Computed properties of KNbH3 (Pm-3m)

KNbH3 was built from KVH3 (Pm-3m; itself a randomly generated crystal) by replacing V by Nb.

Quantum ESPRESSO relaxed the cell in PBE, with GBRV 1.5 ultrasoft PBE pseudopotentials, cutoffs of 45 Ry for the orbitals and 360 Ry for the density, and Gaussian smearing of 0.1 eV. A copy was also relaxed with the machine-learned potential PET-OMat-S.

Computing times, on virtual CPUs of a shared server
Method | k-points | One run
PBE (Quantum ESPRESSO) | 7×7×7 | 2.9 min on 1 CPU
r2SCAN (VASP) | 7×7×7 | not given
HSE06 (VASP) | 4×4×4 | not given
PET-OMat-S | n/a | under 1 s on 1 CPU
One run is the wall time to compute the 10-atom cell from scratch, at fixed geometry with those k-points, plus any analysis of its bands, orbitals and charges, which differs between methods.

{"space_group": "Pm-3m (No. 221)", "abc_angstrom": [3.979, 3.979, 3.979], "angles": [90, 90, 90], "sites": [["H", "3c", 0, 0.5, 0.5], ["K", "1a", 0, 0, 0], ["Nb", "1b", 0.5, 0.5, 0.5]]}

Nb has 6 H at 1.99 Å.

At 0 K, PET-OMat-S finds no imaginary vibration in a supercell of 80 atoms. In PBE it is unstable against its elements.

Formation energy (eV/atom): PBE gives 0.233, PET-OMat-S gives 0.139
Volume per atom (Å³): PBE gives 12.60, PET-OMat-S gives 13.35
Bulk modulus (GPa): PET-OMat-S gives 54

It has no band gap in PBE.